Relaxed structures from a DFT study of these cases, among others:
- an antiparallel bilayer of ZrSe2 on GaSe in AbbA BaC stacking; sites lettered from the bottom, anions in capitals, strained to a common lattice
- an antiparallel bilayer of ZrSe2 on GaSe in AbbA CbA stacking; sites lettered from the bottom, anions in capitals, strained to a common lattice
- an antiparallel bilayer of ZrSe2 on GaSe midway between AbbA BaC and AbbA CbA stacking; sites lettered from the bottom, anions in capitals, strained to a common lattice
- an antiparallel bilayer of ZrSe2 on GaSe in AbbA AcB stacking; sites lettered from the bottom, anions in capitals, strained to a common lattice
- an antiparallel bilayer of ZrSe2 on GaSe sliding from AbbA BaC to AbbA CbA stacking; sites lettered from the bottom, anions in capitals, strained to a common lattice
- an antiparallel bilayer of ZrSe2 on GaSe with its upper layer shifted 1/6 of the cell's long diagonal from AbbA AcB stacking; sites lettered from the bottom, anions in capitals, strained to a common lattice
- an antiparallel bilayer of ZrSe2 on GaSe with its upper layer shifted 5/12 of the cell's long diagonal from AbbA AcB stacking; sites lettered from the bottom, anions in capitals, strained to a common lattice
- an antiparallel bilayer of ZrSe2 on GaSe with its upper layer shifted 7/12 of the cell's long diagonal from AbbA AcB stacking; sites lettered from the bottom, anions in capitals, strained to a common lattice

They can include metastable forms, forms that only their symmetry keeps from distorting, and reference structures, such as a clean host or a free molecule. Many lattices were held, and may come from another functional.

A free-standing sheet (2 Ga, 4 Se and 1 Zr atoms), relaxed in r2SCAN+rVV10:
7
Lattice="3.2642 -1.8846 0 3.2642 1.8846 0 0 0 26" pbc="T T F"
Se 0 0 7.154
Ga 2.176 0 8.309
Ga 2.176 0 10.742
Se 0 0 11.897
Se 0 0 15.699
Zr 4.352 0 17.276
Se 2.176 0 18.855

A free-standing sheet (2 Ga, 4 Se and 1 Zr atoms), relaxed in r2SCAN+rVV10 with the layers' lateral shift held:
7
Lattice="3.2642 -1.8846 0 3.2642 1.8846 0 0 0 26" pbc="T T F"
Se 0.01 0 7.272
Ga 2.186 0 8.427
Ga 2.168 0 10.86
Se 6.516 0 12.015
Se 1.092 0 15.568
Zr 5.437 0 17.146
Se 3.264 0 18.725

A free-standing sheet (2 Ga, 4 Se and 1 Zr atoms), relaxed in r2SCAN+rVV10:
7
Lattice="3.2642 -1.8846 0 3.2642 1.8846 0 0 0 26" pbc="T T F"
Se 0 0 7.43
Ga 2.176 0 8.584
Ga 2.176 0 11.018
Se 0 0 12.173
Se 2.176 0 15.447
Zr 0 0 17.026
Se 4.352 0 18.604

A free-standing sheet (2 Ga, 4 Se and 1 Zr atoms), relaxed in r2SCAN+rVV10 with the layers' lateral shift held:
7
Lattice="3.2642 -1.8846 0 3.2642 1.8846 0 0 0 26" pbc="T T F"
Se 6.525 0 7.405
Ga 2.173 0 8.56
Ga 2.179 0 10.993
Se 0.003 0 12.148
Se 2.719 0 15.456
Zr 0.546 0 17.035
Se 4.896 0 18.613

A free-standing sheet (2 Ga, 4 Se and 1 Zr atoms), relaxed in r2SCAN+rVV10 with the layers' lateral shift held:
7
Lattice="3.2642 -1.8846 0 3.2642 1.8846 0 0 0 26" pbc="T T F"
Se 0.001 0 7.4
Ga 2.177 0 8.554
Ga 2.177 0 10.988
Se 6.527 0 12.142
Se 3.264 0 15.455
Zr 1.089 0 17.034
Se 5.44 0 18.613

A free-standing sheet (2 Ga, 4 Se and 1 Zr atoms), relaxed in r2SCAN+rVV10 with the layers' lateral shift held:
7
Lattice="3.2642 -1.8846 0 3.2642 1.8846 0 0 0 26" pbc="T T F"
Se 0.006 0 7.441
Ga 2.182 0 8.596
Ga 2.173 0 11.029
Se 6.521 0 12.183
Se 3.81 0 15.408
Zr 1.632 0 16.987
Se 5.983 0 18.566

A free-standing sheet (2 Ga, 4 Se and 1 Zr atoms), relaxed in r2SCAN+rVV10:
7
Lattice="3.2642 -1.8846 0 3.2642 1.8846 0 0 0 26" pbc="T T F"
Se 0 0 7.486
Ga 2.176 0 8.64
Ga 2.176 0 11.073
Se 0 0 12.227
Se 4.352 0 15.373
Zr 2.176 0 16.952
Se 0 0 18.531

A free-standing sheet (2 Ga, 4 Se and 1 Zr atoms), relaxed in r2SCAN+rVV10 with the layers' lateral shift held:
7
Lattice="3.2642 -1.8846 0 3.2642 1.8846 0 0 0 26" pbc="T T F"
Se 6.518 0 7.281
Ga 2.167 0 8.435
Ga 2.183 0 10.868
Se 0.012 0 12.023
Se 5.436 0 15.557
Zr 3.267 0 17.135
Se 1.089 0 18.714

A free-standing sheet (2 Ga, 4 Se and 1 Zr atoms), relaxed in rev-vdW-DF2:
7
Lattice="3.2701 -1.888 0 3.2701 1.888 0 0 0 26" pbc="T T F"
Se 0 0 7.146
Ga 2.18 0 8.332
Ga 2.18 0 10.783
Se 0 0 11.971
Se 0 0 15.674
Zr 4.36 0 17.261
Se 2.18 0 18.849

A free-standing sheet (2 Ga, 4 Se and 1 Zr atoms), relaxed in rev-vdW-DF2 with the layers' lateral shift held:
7
Lattice="3.2701 -1.888 0 3.2701 1.888 0 0 0 26" pbc="T T F"
Se 0.011 0 7.262
Ga 2.191 0 8.448
Ga 2.17 0 10.898
Se 6.527 0 12.086
Se 1.095 0 15.547
Zr 5.445 0 17.134
Se 3.271 0 18.722

A free-standing sheet (2 Ga, 4 Se and 1 Zr atoms), relaxed in rev-vdW-DF2:
7
Lattice="3.2701 -1.888 0 3.2701 1.888 0 0 0 26" pbc="T T F"
Se 0 0 7.412
Ga 2.18 0 8.597
Ga 2.18 0 11.049
Se 0 0 12.237
Se 2.18 0 15.435
Zr 0 0 17.024
Se 4.36 0 18.611

A free-standing sheet (2 Ga, 4 Se and 1 Zr atoms), relaxed in rev-vdW-DF2 with the layers' lateral shift held:
7
Lattice="3.2701 -1.888 0 3.2701 1.888 0 0 0 26" pbc="T T F"
Se 6.537 0 7.392
Ga 2.177 0 8.577
Ga 2.184 0 11.028
Se 0.003 0 12.216
Se 2.723 0 15.438
Zr 0.547 0 17.027
Se 4.904 0 18.614

A free-standing sheet (2 Ga, 4 Se and 1 Zr atoms), relaxed in rev-vdW-DF2 with the layers' lateral shift held:
7
Lattice="3.2701 -1.888 0 3.2701 1.888 0 0 0 26" pbc="T T F"
Se 0.002 0 7.391
Ga 2.182 0 8.576
Ga 2.18 0 11.028
Se 6.536 0 12.215
Se 3.27 0 15.432
Zr 1.091 0 17.021
Se 5.449 0 18.609

A free-standing sheet (2 Ga, 4 Se and 1 Zr atoms), relaxed in rev-vdW-DF2 with the layers' lateral shift held:
7
Lattice="3.2701 -1.888 0 3.2701 1.888 0 0 0 26" pbc="T T F"
Se 0.009 0 7.431
Ga 2.188 0 8.617
Ga 2.174 0 11.068
Se 6.529 0 12.256
Se 3.817 0 15.385
Zr 1.635 0 16.974
Se 5.993 0 18.563

A free-standing sheet (2 Ga, 4 Se and 1 Zr atoms), relaxed in rev-vdW-DF2:
7
Lattice="3.2701 -1.888 0 3.2701 1.888 0 0 0 26" pbc="T T F"
Se 0 0 7.481
Ga 2.18 0 8.666
Ga 2.18 0 11.117
Se 0 0 12.303
Se 4.36 0 15.344
Zr 2.18 0 16.933
Se 0 0 18.521

A free-standing sheet (2 Ga, 4 Se and 1 Zr atoms), relaxed in rev-vdW-DF2 with the layers' lateral shift held:
7
Lattice="3.2701 -1.888 0 3.2701 1.888 0 0 0 26" pbc="T T F"
Se 6.527 0 7.273
Ga 2.167 0 8.458
Ga 2.19 0 10.909
Se 0.016 0 12.097
Se 5.446 0 15.532
Zr 3.274 0 17.12
Se 1.09 0 18.708

A free-standing sheet (2 Ga, 4 Se and 1 Zr atoms), relaxed in optB86b-vdW:
7
Lattice="3.2636 -1.8842 0 3.2636 1.8842 0 0 0 26" pbc="T T F"
Se 0 0 7.145
Ga 2.176 0 8.332
Ga 2.176 0 10.779
Se 0 0 11.969
Se 0 0 15.668
Zr 4.351 0 17.258
Se 2.176 0 18.849

A free-standing sheet (2 Ga, 4 Se and 1 Zr atoms), relaxed in optB86b-vdW with the layers' lateral shift held:
7
Lattice="3.2636 -1.8842 0 3.2636 1.8842 0 0 0 26" pbc="T T F"
Se 0.012 0 7.26
Ga 2.188 0 8.447
Ga 2.166 0 10.893
Se 6.513 0 12.083
Se 1.093 0 15.542
Zr 5.434 0 17.132
Se 3.264 0 18.723

A free-standing sheet (2 Ga, 4 Se and 1 Zr atoms), relaxed in optB86b-vdW:
7
Lattice="3.2636 -1.8842 0 3.2636 1.8842 0 0 0 26" pbc="T T F"
Se 0 0 7.409
Ga 2.176 0 8.596
Ga 2.176 0 11.043
Se 0 0 12.234
Se 2.176 0 15.43
Zr 0 0 17.023
Se 4.351 0 18.613

A free-standing sheet (2 Ga, 4 Se and 1 Zr atoms), relaxed in optB86b-vdW with the layers' lateral shift held:
7
Lattice="3.2636 -1.8842 0 3.2636 1.8842 0 0 0 26" pbc="T T F"
Se 6.524 0 7.388
Ga 2.172 0 8.576
Ga 2.179 0 11.022
Se 0.003 0 12.212
Se 2.718 0 15.435
Zr 0.546 0 17.027
Se 4.895 0 18.617

A free-standing sheet (2 Ga, 4 Se and 1 Zr atoms), relaxed in optB86b-vdW with the layers' lateral shift held:
7
Lattice="3.2636 -1.8842 0 3.2636 1.8842 0 0 0 26" pbc="T T F"
Se 0.002 0 7.386
Ga 2.178 0 8.574
Ga 2.175 0 11.021
Se 6.524 0 12.21
Se 3.264 0 15.429
Zr 1.089 0 17.021
Se 5.438 0 18.612

A free-standing sheet (2 Ga, 4 Se and 1 Zr atoms), relaxed in optB86b-vdW with the layers' lateral shift held:
7
Lattice="3.2636 -1.8842 0 3.2636 1.8842 0 0 0 26" pbc="T T F"
Se 0.008 0 7.427
Ga 2.184 0 8.614
Ga 2.17 0 11.061
Se 6.517 0 12.25
Se 3.81 0 15.383
Zr 1.631 0 16.975
Se 5.982 0 18.567

A free-standing sheet (2 Ga, 4 Se and 1 Zr atoms), relaxed in optB86b-vdW:
7
Lattice="3.2636 -1.8842 0 3.2636 1.8842 0 0 0 26" pbc="T T F"
Se 0 0 7.476
Ga 2.176 0 8.664
Ga 2.176 0 11.11
Se 0 0 12.298
Se 4.351 0 15.341
Zr 2.176 0 16.934
Se 0 0 18.525

A free-standing sheet (2 Ga, 4 Se and 1 Zr atoms), relaxed in optB86b-vdW with the layers' lateral shift held:
7
Lattice="3.2636 -1.8842 0 3.2636 1.8842 0 0 0 26" pbc="T T F"
Se 6.514 0 7.27
Ga 2.162 0 8.458
Ga 2.186 0 10.904
Se 0.016 0 12.094
Se 5.435 0 15.528
Zr 3.268 0 17.118
Se 1.088 0 18.709

A free-standing sheet (2 Ga, 4 Se and 1 Zr atoms), relaxed in LDA:
7
Lattice="3.211 -1.8539 0 3.211 1.8539 0 0 0 26" pbc="T T F"
Se 0 0 7.241
Ga 2.141 0 8.408
Ga 2.141 0 10.812
Se 0 0 11.981
Se 0 0 15.589
Zr 4.281 0 17.165
Se 2.141 0 18.741

A free-standing sheet (2 Ga, 4 Se and 1 Zr atoms), relaxed in LDA with the layers' lateral shift held:
7
Lattice="3.211 -1.8539 0 3.211 1.8539 0 0 0 26" pbc="T T F"
Se 0.008 0 7.358
Ga 2.149 0 8.524
Ga 2.133 0 10.929
Se 6.412 0 12.098
Se 1.074 0 15.458
Zr 5.347 0 17.035
Se 3.213 0 18.611

A free-standing sheet (2 Ga, 4 Se and 1 Zr atoms), relaxed in LDA:
7
Lattice="3.211 -1.8539 0 3.211 1.8539 0 0 0 26" pbc="T T F"
Se 0 0 7.517
Ga 2.141 0 8.684
Ga 2.141 0 11.089
Se 0 0 12.259
Se 2.141 0 15.329
Zr 0 0 16.91
Se 4.281 0 18.484

A free-standing sheet (2 Ga, 4 Se and 1 Zr atoms), relaxed in LDA with the layers' lateral shift held:
7
Lattice="3.211 -1.8539 0 3.211 1.8539 0 0 0 26" pbc="T T F"
Se 6.42 0 7.494
Ga 2.138 0 8.661
Ga 2.143 0 11.065
Se 0.002 0 12.236
Se 2.674 0 15.338
Zr 0.539 0 16.917
Se 4.815 0 18.492

A free-standing sheet (2 Ga, 4 Se and 1 Zr atoms), relaxed in LDA with the layers' lateral shift held:
7
Lattice="3.211 -1.8539 0 3.211 1.8539 0 0 0 26" pbc="T T F"
Se 0.002 0 7.498
Ga 2.142 0 8.664
Ga 2.14 0 11.069
Se 6.419 0 12.239
Se 3.211 0 15.326
Zr 1.072 0 16.906
Se 5.35 0 18.481

A free-standing sheet (2 Ga, 4 Se and 1 Zr atoms), relaxed in LDA with the layers' lateral shift held:
7
Lattice="3.211 -1.8539 0 3.211 1.8539 0 0 0 26" pbc="T T F"
Se 0.008 0 7.549
Ga 2.148 0 8.716
Ga 2.135 0 11.121
Se 6.412 0 12.29
Se 3.748 0 15.264
Zr 1.605 0 16.844
Se 5.885 0 18.421

A free-standing sheet (2 Ga, 4 Se and 1 Zr atoms), relaxed in LDA:
7
Lattice="3.211 -1.8539 0 3.211 1.8539 0 0 0 26" pbc="T T F"
Se 0 0 7.6
Ga 2.141 0 8.767
Ga 2.141 0 11.172
Se 0 0 12.34
Se 4.281 0 15.218
Zr 2.141 0 16.799
Se 0 0 18.376

A free-standing sheet (2 Ga, 4 Se and 1 Zr atoms), relaxed in LDA with the layers' lateral shift held:
7
Lattice="3.211 -1.8539 0 3.211 1.8539 0 0 0 26" pbc="T T F"
Se 6.412 0 7.372
Ga 2.131 0 8.538
Ga 2.148 0 10.943
Se 0.012 0 12.112
Se 5.349 0 15.44
Zr 3.215 0 17.016
Se 1.07 0 18.593

A free-standing sheet (2 Ga, 4 Se and 1 Zr atoms), relaxed in r2SCAN+rVV10 with the layers' lateral shift held:
7
Lattice="3.2642 -1.8846 0 3.2642 1.8846 0 0 0 26" pbc="T T F"
Se 3.264 1.874 7.351
Ga 2.176 -0.011 8.506
Ga 2.177 0.008 10.939
Se 3.264 -1.871 12.094
Se 3.264 0.467 15.506
Zr 1.089 0.474 17.084
Se 5.44 0.473 18.663
